Relaxed point defects in In7Te3As5 (Cm)

Each is one defect in a periodic cell, named by the atoms that it adds and removes. Nearby atoms may have rearranged, and its site needn't be the most stable one. Unless it was free, the lattice is the bulk crystal's, which may come from another functional.

One Te vacancy (As20In28Te11, charge +2), relaxed in r2SCAN+rVV10:
59
Lattice="0.0025 0 -12.2076 8.6528 8.6549 6.1018 8.6528 -8.6549 6.1018" pbc="T T T"
As 6.134 0.001 -7.411
In 8.442 0.001 -6.201
Te 4.308 -1.887 -4.813
Te 4.28 1.895 -4.8
Te 8.697 -6.734 -4.712
Te 8.71 6.739 -4.718
As 8.717 -2.121 -4.607
As 8.71 2.123 -4.606
In 10.959 -5.966 -3.312
In 10.971 5.94 -3.325
In 6.56 -2.201 -3.122
In 6.544 2.199 -3.133
In 2.181 -2.015 -2.941
In 10.788 -1.984 -2.942
In 2.155 2.007 -2.919
In 10.77 1.976 -2.927
As 6.482 -4.338 -1.586
As 6.471 4.338 -1.598
As 10.834 -4.212 -1.455
Te 6.658 0.005 -1.356
As 10.824 4.213 -1.448
As 1.761 -0.017 -1.325
As 10.432 -0.014 -1.285
Te 15.342 0.007 -1.341
In 4.065 -0.005 -0.139
In 12.758 0.001 -0.12
In 8.599 -4.385 -0.034
In 4.351 -4.262 -0.044
In 13.032 -4.244 0.03
In 13.034 4.244 0.021
In 4.349 4.255 -0.037
In 8.58 4.387 -0.042
Te 8.685 -1.929 1.361
Te 8.668 1.931 1.352
As 8.719 -6.499 1.515
As 4.453 -2.103 1.488
As 13.044 -2.095 1.504
As 4.445 2.092 1.491
As 13.038 2.099 1.501
As 8.721 6.49 1.518
In 6.561 -6.398 3.049
In 10.923 -2.242 3.04
In 10.906 2.245 3.026
In 15.123 -2.056 3.149
In 6.572 6.402 3.06
In 6.522 -2.008 3.195
In 6.514 2.011 3.196
In 15.108 2.054 3.159
As 10.834 4.381 4.55
As 10.831 -4.38 4.562
As 6.498 -4.273 4.567
As 6.496 4.275 4.575
As 14.731 -0.009 4.713
Te 10.999 0.009 4.753
In 8.663 -4.238 6.061
In 8.67 4.241 6.058
In 16.726 -0.005 6.297
Te 12.997 -1.939 7.47
Te 12.978 1.939 7.478

One Te vacancy (As20In28Te11, charge -2), relaxed in r2SCAN+rVV10:
59
Lattice="0.0025 0 -12.2076 8.6528 8.6549 6.1018 8.6528 -8.6549 6.1018" pbc="T T T"
In 2.082 -1.966 -8.688
In 2.023 2.012 -8.735
As 6.092 -0.012 -7.422
In 0.597 0.051 -7.055
In 8.373 -0.005 -6.184
Te 4.343 -1.986 -4.796
Te 4.311 1.986 -4.788
Te 8.64 -6.653 -4.717
Te 8.683 6.662 -4.695
As 8.688 -2.118 -4.595
As 8.675 2.117 -4.604
In 6.554 -2.28 -3.051
In 6.537 2.26 -3.068
In 2.087 -2.033 -3.017
In 10.833 -1.983 -2.99
In 2.066 2.017 -2.993
In 10.78 1.998 -2.958
As 10.833 -4.203 -1.573
As 10.811 4.22 -1.565
As 6.473 -4.374 -1.465
As 6.46 4.35 -1.481
As 1.818 -0.019 -1.367
Te 6.592 0 -1.345
As 10.479 -0.013 -1.338
In 12.993 -4.172 -0.07
In 12.783 -0.004 -0.121
In 12.98 4.169 -0.072
In 8.722 -4.429 0.009
In 4.032 -0.008 0.01
In 8.696 4.43 0.007
In 4.284 -4.162 0.067
In 4.286 4.151 0.065
As 8.793 -6.722 1.292
As 8.802 6.725 1.28
Te 8.62 -1.948 1.385
Te 8.591 1.953 1.394
As 13.033 -2.091 1.533
As 13.012 2.088 1.532
As 4.158 -2.081 1.687
As 4.13 2.068 1.683
In 6.69 -6.473 2.9
In 6.715 6.458 2.895
In 10.884 -2.263 3.033
In 10.856 2.254 3.033
In 6.373 -2.029 3.148
In 15.125 -2.02 3.185
In 6.342 2.02 3.159
In 15.092 2.005 3.196
As 6.501 -4.336 4.489
As 6.507 4.331 4.494
As 10.815 -4.396 4.565
As 10.819 4.394 4.558
Te 10.951 -0.001 4.748
As 15.255 -0.012 4.848
In 8.634 -4.241 6.06
In 8.643 4.257 6.07
Te 13.025 -1.942 7.402
Te 12.986 1.946 7.441
Te 15.356 -0.006 10.817

One Te vacancy (As20In28Te11, charge +1, atomic moments summing to 0.4 μB), relaxed in r2SCAN+rVV10:
59
Lattice="0.0025 0 -12.2076 8.6528 8.6549 6.1018 8.6528 -8.6549 6.1018" pbc="T T T"
As 6.146 0.005 -7.397
In 8.449 0.005 -6.184
Te 4.325 -1.894 -4.798
Te 4.298 1.924 -4.795
Te 8.633 -6.737 -4.714
Te 8.644 6.735 -4.708
As 8.702 -2.126 -4.598
As 8.697 2.138 -4.598
In 10.908 6.055 -3.256
In 10.841 -6.314 -3.063
In 6.556 -2.227 -3.089
In 6.537 2.229 -3.103
In 2.145 -2.016 -2.969
In 10.792 -2.018 -2.957
In 2.13 2.024 -2.942
In 10.777 1.994 -2.939
As 6.488 -4.355 -1.543
As 10.825 -4.25 -1.489
As 10.813 4.227 -1.454
As 6.446 4.343 -1.538
Te 15.336 0.009 -1.353
As 1.781 -0.01 -1.337
Te 6.651 0.011 -1.35
As 10.439 -0.02 -1.311
In 8.655 -8.601 -0.277
In 4.066 0.009 -0.116
In 12.753 0.005 -0.114
In 8.639 -4.394 0.005
In 4.332 -4.238 -0.019
In 13.024 -4.23 -0.015
In 4.307 4.215 0.033
In 13.038 4.252 -0.006
In 8.593 4.425 -0.001
Te 8.665 -1.92 1.369
Te 8.645 1.942 1.353
As 8.756 6.606 1.429
As 8.74 -6.558 1.463
As 4.41 -2.086 1.526
As 13.022 -2.102 1.506
As 13.009 2.116 1.501
As 4.345 2.061 1.577
In 6.593 -6.439 2.984
In 10.9 -2.257 3.045
In 10.879 2.26 3.03
In 6.621 6.461 2.975
In 6.503 -2.013 3.209
In 15.064 -2.033 3.194
In 6.475 2.016 3.191
In 15.058 2.026 3.18
As 6.51 -4.307 4.537
As 6.501 4.32 4.521
As 10.822 -4.387 4.581
As 10.823 4.397 4.559
Te 11.004 0.01 4.741
As 14.898 -0.001 4.816
In 8.654 -4.253 6.081
In 8.647 4.253 6.055
Te 12.992 -1.934 7.451
Te 12.972 1.938 7.457

One Te vacancy (As20In28Te11, charge -1, atomic moments summing to 0.6 μB), relaxed in r2SCAN+rVV10:
59
Lattice="0.0025 0 -12.2076 8.6528 8.6549 6.1018 8.6528 -8.6549 6.1018" pbc="T T T"
In 2.099 -1.977 -8.833
In 2.076 1.952 -8.817
As 6.129 -0.003 -7.413
In 0.47 0.02 -6.89
In 8.411 -0.005 -6.17
Te 4.352 -1.951 -4.806
Te 4.324 1.969 -4.802
Te 8.629 -6.703 -4.683
Te 8.642 6.695 -4.698
As 8.695 -2.133 -4.591
As 8.68 2.132 -4.599
In 6.557 -2.269 -3.058
In 6.537 2.259 -3.071
In 2.12 -2.02 -3.014
In 10.816 -2.027 -2.964
In 2.097 2.014 -2.997
In 10.776 2.032 -2.943
As 10.83 -4.289 -1.57
As 6.458 -4.361 -1.467
As 6.443 4.347 -1.481
As 10.804 4.283 -1.543
As 1.821 -0.013 -1.363
Te 6.62 0.003 -1.349
As 10.473 -0.012 -1.337
In 13.001 -4.191 -0.074
In 12.776 0.001 -0.116
In 12.994 4.201 -0.069
In 8.703 -4.421 -0.001
In 4.059 -0.006 -0.027
In 8.668 4.43 0.006
In 4.271 -4.165 0.066
In 4.273 4.157 0.071
As 8.794 -6.692 1.308
As 8.812 6.706 1.3
Te 8.633 -1.945 1.374
Te 8.612 1.949 1.371
As 13.016 -2.103 1.518
As 13.006 2.107 1.518
As 4.216 -2.061 1.669
As 4.188 2.046 1.672
In 6.663 -6.474 2.887
In 6.69 6.49 2.886
In 10.879 -2.267 3.04
In 10.86 2.258 3.031
In 6.421 -2.03 3.175
In 15.082 -2.026 3.195
In 6.393 2.026 3.17
In 15.056 2.013 3.214
As 6.516 -4.348 4.494
As 6.518 4.352 4.481
As 10.809 -4.407 4.568
As 10.815 4.406 4.552
Te 10.972 0.002 4.741
As 15.156 -0.018 4.858
In 8.642 -4.269 6.084
In 8.645 4.264 6.067
Te 13 -1.946 7.416
Te 12.964 1.95 7.441
Te 15.351 0.01 10.814

One As vacancy (As19In28Te12, charge +3), relaxed in r2SCAN+rVV10:
59
Lattice="0.0025 0 -12.2076 8.6528 8.6549 6.1018 8.6528 -8.6549 6.1018" pbc="T T T"
As 6.467 -4.267 -7.645
As 6.469 4.266 -7.63
Te 2.41 0.007 -7.528
As 6.123 -0.013 -7.417
In 8.409 0.004 -6.19
In 0.32 0.001 -5.734
Te 8.651 -6.738 -4.762
Te 8.668 6.754 -4.758
Te 4.329 -1.922 -4.737
Te 4.303 1.921 -4.727
As 8.689 -2.119 -4.601
As 8.683 2.127 -4.604
In 6.402 -6.014 -3.319
In 6.419 6.016 -3.322
In 10.902 -6.358 -3.102
In 6.572 -2.18 -3.06
In 6.558 2.174 -3.074
In 10.921 6.36 -3.094
In 10.802 -1.959 -3.009
In 10.778 1.963 -2.988
In 2.169 -2.038 -2.902
In 2.151 2.027 -2.874
As 10.848 -4.228 -1.61
As 10.84 4.235 -1.596
As 6.477 -4.283 -1.436
As 6.466 4.272 -1.447
As 1.798 -0.02 -1.298
Te 6.716 0.004 -1.303
As 10.468 -0.011 -1.313
In 12.824 0.006 -0.222
In 8.744 -4.351 -0.067
In 4.117 0 -0.121
In 8.725 4.349 -0.069
In 4.263 -4.259 0.046
In 12.952 -4.279 -0.03
In 12.957 4.277 -0.034
In 4.264 4.256 0.053
Te 8.653 -1.915 1.352
Te 8.632 1.918 1.359
As 4.384 -2.101 1.497
As 12.924 -2.091 1.461
As 4.374 2.095 1.502
As 12.915 2.092 1.469
As 8.689 -6.397 1.574
As 8.685 6.4 1.57
In 6.497 -6.395 3.048
In 10.839 -2.236 3.066
In 10.818 2.229 3.07
In 6.514 6.397 3.07
In 6.458 -2.012 3.16
In 6.439 2.004 3.177
As 10.818 -4.364 4.58
As 10.82 4.365 4.57
Te 10.995 -0.004 4.77
In 8.641 -4.213 6.041
In 8.65 4.23 6.047
Te 13.034 -1.879 7.404
Te 13.003 1.877 7.408
Te 15.4 0.012 10.84

One As vacancy (As19In28Te12, charge -3), relaxed in r2SCAN+rVV10:
59
Lattice="0.0025 0 -12.2076 8.6528 8.6549 6.1018 8.6528 -8.6549 6.1018" pbc="T T T"
In 2.231 -2.198 -9.212
Te 2.444 0.016 -7.476
As 6.196 -0.014 -7.435
In 8.638 -4.317 -6.066
In 8.655 4.278 -6.09
Te 4.351 -1.969 -4.736
Te 4.329 1.982 -4.74
Te 8.578 6.698 -4.661
Te 8.488 -6.722 -4.593
As 8.706 -2.119 -4.625
As 8.694 2.108 -4.613
In 10.841 -6.45 -3.131
In 6.562 2.31 -3.05
In 6.595 -2.275 -3.038
In 10.797 -2.037 -2.976
In 10.796 2.038 -2.976
In 2.11 -2.036 -2.945
In 2.097 2.04 -2.939
As 6.493 -4.483 -1.639
As 10.781 -4.307 -1.592
As 10.794 4.308 -1.579
As 6.506 4.5 -1.623
Te 6.665 0.023 -1.389
As 10.482 0 -1.38
Te 15.3 -0.001 -1.372
As 1.812 -0.003 -1.321
In 4.402 -4.203 -0.083
In 12.931 -4.199 -0.064
In 4.112 0 -0.113
In 4.4 4.218 -0.074
In 8.6 -4.46 -0.04
In 12.72 0.007 -0.031
In 12.95 4.203 -0.047
In 8.616 4.457 -0.032
Te 8.687 -1.968 1.343
As 8.737 -6.628 1.439
Te 8.649 1.964 1.35
As 8.742 6.629 1.436
As 4.389 -2.116 1.495
As 13.137 -2.134 1.51
As 4.361 2.118 1.493
As 13.133 2.131 1.523
In 10.95 2.29 2.948
In 6.648 -6.412 3
In 10.972 -2.286 2.973
In 6.661 6.402 3.007
In 6.485 -2.036 3.146
In 6.443 2.026 3.155
In 15.039 -1.538 3.545
In 14.914 1.487 3.695
As 10.814 -4.368 4.598
As 6.497 -4.289 4.557
As 6.492 4.281 4.563
As 10.826 4.366 4.577
Te 11.073 0.015 4.67
In 16.889 0.002 5.633
In 8.509 -0.004 5.963
Te 13.043 -1.959 7.444
Te 13.031 1.97 7.434

One As vacancy (As19In28Te12, charge +1), relaxed in r2SCAN+rVV10:
59
Lattice="0.0025 0 -12.2076 8.6528 8.6549 6.1018 8.6528 -8.6549 6.1018" pbc="T T T"
In 2.352 -2.269 -9.118
In 2.338 2.277 -9.125
Te 2.25 0.011 -7.423
As 6.111 -0.006 -7.427
In 8.375 0.007 -6.144
Te 4.357 -1.956 -4.769
Te 4.326 1.967 -4.763
Te 8.735 -6.74 -4.693
Te 8.75 6.757 -4.7
As 8.694 -2.14 -4.588
As 8.691 2.154 -4.592
In 6.564 -2.296 -3.064
In 2.074 -1.962 -3.069
In 6.553 2.295 -3.078
In 2.054 1.947 -3.039
In 10.792 -2 -2.947
In 10.778 2.009 -2.938
As 6.521 -4.446 -1.506
As 10.879 -4.229 -1.501
As 10.864 4.24 -1.491
As 6.481 4.429 -1.503
Te 6.683 0.005 -1.373
Te 15.336 0.006 -1.369
As 1.787 -0.026 -1.349
As 10.468 -0.003 -1.302
In 4.106 -0.003 -0.13
In 12.781 0.009 -0.1
In 8.699 -4.437 0.009
In 4.316 -4.237 -0.045
In 13.052 -4.17 0.038
In 4.278 4.233 -0.03
In 13.041 4.177 0.049
In 8.668 4.427 -0.002
As 8.609 6.676 1.34
As 8.603 -6.674 1.362
Te 8.677 -1.95 1.355
Te 8.669 1.953 1.361
As 4.417 -2.114 1.49
As 4.413 2.105 1.49
As 13.064 -2.027 1.609
As 13.088 2.028 1.622
In 6.546 -6.422 2.981
In 6.566 6.426 2.981
In 10.881 -2.257 3.075
In 10.883 2.246 3.067
In 6.485 -2.026 3.174
In 15.216 -1.961 3.202
In 15.225 1.905 3.248
In 6.477 2.024 3.182
As 10.777 -4.447 4.517
As 10.808 4.445 4.503
As 6.493 -4.315 4.553
As 6.513 4.318 4.555
Te 10.943 -0.002 4.774
In 16.781 0.014 5.588
In 8.646 -4.263 6.082
In 8.678 4.279 6.073
Te 12.973 -1.923 7.41
Te 12.958 1.922 7.411

One As vacancy (As19In28Te12, charge -1), relaxed in r2SCAN+rVV10:
59
Lattice="0.0025 0 -12.2076 8.6528 8.6549 6.1018 8.6528 -8.6549 6.1018" pbc="T T T"
In 2.284 -2.257 -9.141
Te 2.06 0.001 -7.447
As 6.167 -0.005 -7.416
In 8.464 0.004 -6.188
Te 4.321 -1.946 -4.791
Te 4.293 1.947 -4.795
Te 8.653 -6.657 -4.702
Te 8.683 6.669 -4.703
As 8.721 -2.116 -4.602
As 8.711 2.118 -4.593
In 6.56 -2.203 -3.108
In 2.02 -1.97 -3.076
In 1.992 1.969 -3.073
In 6.531 2.194 -3.117
In 10.907 -6.397 -3.04
In 10.808 -2.016 -2.932
In 10.795 2.02 -2.918
In 6.639 6.635 -2.63
As 6.499 -4.248 -1.514
As 10.847 -4.249 -1.492
As 6.484 4.238 -1.512
As 10.846 4.259 -1.484
As 1.783 -0.006 -1.365
Te 6.681 0.003 -1.358
As 10.543 -0.006 -1.284
In 4.085 0.005 -0.136
In 8.653 -4.436 0.023
In 4.313 -4.171 -0.043
In 13.028 -4.162 0.041
In 12.84 0.01 -0.012
In 4.3 4.169 -0.037
In 13.035 4.164 0.044
In 8.641 4.429 0.02
As 8.581 -6.741 1.285
As 8.596 6.729 1.291
Te 8.722 -1.953 1.391
Te 8.7 1.949 1.39
As 4.391 -2.076 1.523
As 4.371 2.076 1.532
As 13.214 -2.062 1.646
As 13.184 2.071 1.661
In 6.603 -6.401 2.969
In 10.989 -2.251 3.035
In 10.954 2.255 3.042
In 6.622 6.406 2.981
In 6.495 -2.019 3.168
In 6.473 2.022 3.176
In 15.259 1.994 3.492
As 10.805 -4.428 4.495
As 10.808 4.436 4.502
As 6.499 -4.297 4.552
As 6.501 4.299 4.56
Te 11.035 0.003 4.758
In 16.487 -0.025 5.273
In 8.676 -4.24 6.058
In 8.678 4.245 6.065
Te 12.992 -1.982 7.425
Te 12.971 1.979 7.424
Te 15.346 0.01 10.818

One As vacancy (As19In28Te12, charge +2, atomic moments summing to 0.5 μB), relaxed in r2SCAN+rVV10:
59
Lattice="0.0025 0 -12.2076 8.6528 8.6549 6.1018 8.6528 -8.6549 6.1018" pbc="T T T"
In 2.312 -2.255 -9.144
In 2.299 2.256 -9.144
As 6.488 4.285 -7.629
Te 2.343 0.003 -7.44
As 6.123 -0.014 -7.423
In 8.402 0.003 -6.169
Te 8.696 -6.744 -4.732
Te 4.347 -1.932 -4.744
Te 4.325 1.932 -4.736
Te 8.708 6.761 -4.731
As 8.701 -2.128 -4.59
As 8.699 2.136 -4.596
In 6.457 -6.125 -3.219
In 6.479 6.168 -3.189
In 6.576 -2.208 -3.058
In 6.566 2.219 -3.076
In 2.121 -1.984 -2.984
In 10.808 -1.985 -2.973
In 2.096 1.969 -2.966
In 10.79 1.986 -2.958
As 10.85 -4.241 -1.56
As 10.833 4.249 -1.553
As 6.502 -4.293 -1.417
As 6.49 4.292 -1.425
As 1.808 -0.02 -1.305
Te 6.714 0.011 -1.324
As 10.483 -0.01 -1.302
In 12.829 0.003 -0.18
In 4.125 0 -0.115
In 8.745 -4.413 0.017
In 4.258 -4.252 0.016
In 12.984 -4.245 -0.003
In 4.255 4.241 0.022
In 12.98 4.25 -0.018
In 8.722 4.404 0.02
Te 8.671 -1.93 1.361
Te 8.656 1.925 1.367
As 8.662 -6.582 1.459
As 4.398 -2.11 1.498
As 12.974 -2.073 1.518
As 4.391 2.099 1.506
As 12.959 2.081 1.515
As 8.666 6.569 1.47
In 6.556 -6.395 3.012
In 6.564 6.394 3.029
In 10.856 -2.244 3.081
In 10.837 2.237 3.086
In 6.471 -2.025 3.167
In 6.459 2.014 3.183
As 10.802 -4.417 4.538
As 10.805 4.414 4.534
As 6.486 -4.288 4.566
Te 10.989 -0.003 4.785
In 17.009 -0.015 5.882
In 8.658 -4.231 6.057
In 8.663 4.248 6.062
Te 13.014 -1.907 7.417
Te 12.994 1.899 7.424
Te 15.382 0.009 10.833

One As vacancy (As19In28Te12, charge -2, atomic moments summing to 0.6 μB), relaxed in r2SCAN+rVV10:
59
Lattice="0.0025 0 -12.2076 8.6528 8.6549 6.1018 8.6528 -8.6549 6.1018" pbc="T T T"
In 2.259 -2.226 -9.206
As 6.492 4.288 -7.63
Te 2.283 0.008 -7.47
As 6.18 -0.013 -7.432
In 8.482 0.005 -6.213
In 8.649 -4.295 -6.104
Te 4.343 -1.943 -4.756
Te 4.321 1.974 -4.769
Te 8.651 6.715 -4.725
Te 8.545 -6.68 -4.617
As 8.71 -2.121 -4.624
As 8.696 2.116 -4.599
In 10.858 -6.399 -3.088
In 6.584 -2.258 -3.062
In 6.548 2.278 -3.068
In 2.115 -2.028 -2.961
In 10.797 -2.025 -2.967
In 2.064 2.003 -3.007
In 10.798 2.031 -2.956
As 6.492 -4.439 -1.63
As 10.802 4.297 -1.557
As 6.492 4.446 -1.606
As 10.834 -4.262 -1.532
Te 6.664 0.017 -1.378
Te 15.311 0.01 -1.378
As 1.799 0 -1.343
As 10.492 -0.003 -1.35
In 8.612 -4.45 -0.055
In 4.394 -4.196 -0.072
In 4.097 0.014 -0.119
In 4.362 4.206 -0.074
In 12.993 -4.151 0.025
In 12.751 0.016 -0.033
In 12.976 4.217 -0.035
In 8.611 4.413 -0.032
Te 8.705 -1.975 1.348
As 8.663 -6.666 1.369
Te 8.644 1.938 1.359
As 4.401 -2.098 1.495
As 4.355 2.115 1.508
As 13.116 2.133 1.534
As 8.709 6.576 1.45
As 13.183 -2.053 1.608
In 6.61 -6.41 2.982
In 10.972 -2.267 3.006
In 10.932 2.278 2.964
In 6.622 6.401 3.018
In 6.497 -2.024 3.145
In 6.439 2.029 3.166
In 15.254 -1.644 3.51
In 14.968 1.589 3.597
As 10.802 -4.4 4.545
As 6.497 -4.288 4.541
As 10.831 4.374 4.561
Te 11.043 0.02 4.699
In 16.806 -0.121 5.675
In 8.666 4.261 6.097
Te 13.025 -1.963 7.431
Te 13.002 1.964 7.422

One In vacancy (As20In27Te12, charge -3), loosely relaxed in r2SCAN+rVV10:
59
Lattice="0.0025 0 -12.2076 8.6528 8.6549 6.1018 8.6528 -8.6549 6.1018" pbc="T T T"
In 2.26 -2.244 -9.185
Te 2.355 0.017 -7.467
As 6.173 -0.035 -7.437
In 4.487 -4.421 -6.245
In 8.433 -0.18 -6.106
As 8.709 -2.499 -4.858
Te 8.641 -6.467 -4.804
Te 8.674 6.749 -4.767
Te 4.359 -1.989 -4.736
Te 4.298 1.97 -4.708
As 8.694 2.075 -4.63
In 6.723 -2.277 -3.176
In 10.813 -6.4 -3.138
In 10.608 -2.021 -3.081
In 6.581 2.259 -3.081
In 2.161 -1.998 -2.954
In 10.758 2.026 -2.953
As 6.498 -4.38 -1.568
As 10.823 -4.26 -1.574
As 10.844 4.285 -1.536
As 6.469 4.388 -1.543
Te 6.674 -0.016 -1.393
As 10.458 -0.028 -1.37
Te 15.309 0.019 -1.382
As 1.835 0.017 -1.335
In 4.118 0.014 -0.078
In 12.74 -0.004 -0.105
In 8.667 -4.426 -0.033
In 4.352 -4.222 -0.039
In 12.967 -4.229 -0.037
In 8.655 4.432 -0.035
Te 8.671 -1.963 1.383
Te 8.653 1.964 1.356
As 8.693 -6.534 1.537
As 4.412 -2.116 1.523
As 12.996 -2.12 1.522
As 4.368 2.148 1.501
As 13.035 2.133 1.475
As 8.701 6.553 1.506
In 10.916 2.242 3.018
In 6.55 6.412 3.026
In 6.564 -6.235 3.103
In 10.892 -2.404 3.117
In 15.111 -2.008 3.142
In 15.193 1.995 3.09
In 6.441 1.987 3.168
In 10.767 -6.481 3.262
In 6.483 -2.161 3.252
As 6.495 4.272 4.562
As 10.819 4.385 4.554
Te 10.97 -0.003 4.714
As 10.474 -4.351 4.805
As 6.846 -4.27 4.799
As 14.793 0.014 4.765
In 12.84 -4.418 5.972
In 17.088 0.031 6.001
In 8.659 4.242 6.094
Te 12.974 -1.978 7.464
Te 13 1.974 7.486

One In vacancy (As20In27Te12, charge -2, atomic moments summing to 0.6 μB), loosely relaxed in r2SCAN+rVV10:
59
Lattice="0.0025 0 -12.2076 8.6528 8.6549 6.1018 8.6528 -8.6549 6.1018" pbc="T T T"
In 2.266 -2.251 -9.181
Te 2.333 0.041 -7.499
As 6.149 -0.046 -7.422
In 4.478 -4.414 -6.246
In 8.428 -0.174 -6.11
Te 8.633 -6.441 -4.853
As 8.71 -2.517 -4.864
Te 8.669 6.733 -4.75
Te 4.35 -1.975 -4.748
Te 4.293 1.961 -4.706
As 8.69 2.075 -4.631
In 10.834 -6.362 -3.151
In 6.719 -2.256 -3.187
In 10.616 -2.004 -3.098
In 6.577 2.256 -3.082
In 2.165 -1.996 -2.952
In 10.757 2.024 -2.955
As 6.499 -4.358 -1.569
As 10.822 -4.24 -1.579
As 10.841 4.279 -1.535
As 6.474 4.378 -1.538
Te 6.689 -0.019 -1.386
As 10.447 -0.031 -1.369
Te 15.305 0.01 -1.373
As 1.836 0.01 -1.326
In 4.133 0.004 -0.083
In 12.732 -0.014 -0.107
In 8.669 -4.422 -0.035
In 4.352 -4.236 -0.032
In 12.963 -4.236 -0.029
In 8.659 4.426 -0.027
Te 8.671 -1.966 1.396
Te 8.651 1.953 1.357
As 8.695 -6.529 1.543
As 4.417 -2.128 1.529
As 12.986 -2.126 1.531
As 4.382 2.139 1.498
As 13.016 2.13 1.469
As 8.706 6.551 1.507
In 10.906 2.241 3.024
In 6.561 6.408 3.027
In 6.566 -6.252 3.109
In 10.891 -2.399 3.134
In 15.103 -2.024 3.147
In 15.167 2.046 3.075
In 6.454 1.985 3.178
In 10.771 -6.49 3.266
In 6.487 -2.155 3.26
As 6.487 4.269 4.565
As 10.825 4.384 4.55
Te 10.965 -0.008 4.732
As 14.811 0.034 4.734
As 10.48 -4.366 4.817
As 6.848 -4.289 4.81
In 12.853 -4.417 5.976
In 17.087 0.036 6.014
In 8.662 4.237 6.076
Te 12.995 -1.969 7.451
Te 13.005 1.962 7.491

One interstitial Te atom (As20In28Te13, charge -2), loosely relaxed in r2SCAN+rVV10:
61
Lattice="0.0025 0 -12.2076 8.6528 8.6549 6.1018 8.6528 -8.6549 6.1018" pbc="T T T"
In 2.352 -2.295 -9.004
As 6.542 4.203 -7.573
As 6.155 -0.076 -7.409
Te 2.526 -0.242 -7.068
In 8.436 -0.007 -6.177
In 4.549 -4.457 -6.089
In 8.707 4.246 -6.061
In 9.203 -4.309 -5.683
Te 7.791 -6.72 -5.282
Te 4.407 1.938 -4.677
Te 8.819 6.695 -4.712
Te 4.39 -2.015 -4.605
As 8.774 2.091 -4.578
As 8.745 -2.016 -4.493
In 10.974 -5.389 -3.768
Te 9.468 -7.615 -3.037
In 6.643 -2.318 -2.983
In 6.663 2.197 -3.033
In 2.162 1.987 -2.913
In 10.854 1.996 -2.917
In 2.141 -2.06 -2.839
In 10.782 -1.954 -2.76
As 6.713 4.392 -1.604
As 10.984 4.19 -1.456
As 6.58 -4.432 -1.432
As 10.981 -4.209 -1.399
As 1.819 -0.003 -1.256
Te 6.683 -0.034 -1.293
As 10.511 0.088 -1.206
In 4.528 4.172 -0.181
In 8.795 -4.508 0.018
In 4.387 -4.257 0.05
In 4.106 0.014 -0.017
In 12.825 0.072 -0.021
In 8.798 4.339 0.022
In 13.1 -4.204 0.105
Te 8.731 -1.998 1.379
Te 8.641 1.865 1.39
As 4.536 2.148 1.479
As 8.728 -6.618 1.559
As 4.408 -2.118 1.566
As 13.163 -2.047 1.561
As 12.991 2.14 1.645
As 8.7 6.389 1.632
In 11 -2.244 3.02
In 6.462 6.232 2.979
In 10.831 2.234 3.057
In 6.641 -6.335 3.152
In 6.517 -2.117 3.19
In 15.262 -1.966 3.175
In 6.476 1.962 3.225
In 15.082 1.923 3.341
As 10.943 -4.381 4.505
As 10.87 4.333 4.637
As 6.796 -4.234 4.727
Te 11.009 -0.009 4.784
As 14.781 -0.149 4.959
In 17.134 -0.146 6.143
Te 12.891 -2.079 7.46
Te 13.079 1.926 7.532
Te 15.26 -0.159 10.709

One interstitial Te atom (As20In28Te13, charge -1, atomic moments summing to 0.5 μB), loosely relaxed in r2SCAN+rVV10:
61
Lattice="0.0025 0 -12.2076 8.6528 8.6549 6.1018 8.6528 -8.6549 6.1018" pbc="T T T"
In 2.36 -2.306 -8.993
As 6.541 4.194 -7.555
As 6.157 -0.074 -7.39
Te 2.541 -0.288 -7.012
In 8.456 -0.018 -6.179
In 4.501 -4.462 -6.056
In 8.716 4.213 -6.059
In 4.431 4.42 -6.01
Te 7.949 -6.684 -5.262
Te 4.4 1.93 -4.654
Te 8.827 6.666 -4.709
Te 4.415 -2.017 -4.594
As 8.772 2.069 -4.565
As 8.789 -2.039 -4.482
In 10.931 -5.447 -3.765
Te 9.548 -7.668 -2.959
In 6.668 -2.315 -2.972
In 6.662 2.192 -3.019
In 2.164 1.986 -2.891
In 10.855 1.991 -2.914
In 2.156 -2.066 -2.833
In 10.852 -1.944 -2.778
As 6.711 4.394 -1.602
As 6.576 -4.43 -1.432
As 10.961 -4.2 -1.431
As 10.962 4.179 -1.448
As 1.798 -0.012 -1.257
Te 6.683 -0.037 -1.279
As 10.489 0.073 -1.215
In 4.543 4.247 -0.159
In 8.781 -4.491 0.014
In 4.087 0.022 -0.039
In 12.797 0.039 -0.025
In 8.785 4.342 0.037
In 4.381 -4.253 0.052
Te 8.748 -1.992 1.385
Te 8.637 1.874 1.419
As 4.522 2.183 1.435
As 8.75 -6.601 1.559
As 4.392 -2.1 1.553
As 13.142 -2.081 1.557
As 13.029 2.105 1.632
As 8.71 6.392 1.65
In 10.999 -2.247 3.047
In 6.498 6.233 3.026
In 6.655 -6.382 3.134
In 6.51 -2.046 3.141
In 10.863 2.218 3.059
In 15.258 -1.983 3.156
In 6.447 1.969 3.234
In 15.12 1.933 3.329
As 10.943 -4.378 4.55
As 6.663 -4.213 4.628
As 10.874 4.321 4.632
Te 11.03 -0.014 4.797
As 14.8 -0.144 4.929
In 8.906 -4.175 6.234
In 17.123 -0.148 6.173
Te 12.955 -2.011 7.467
Te 13.08 1.933 7.534
Te 15.269 -0.147 10.76
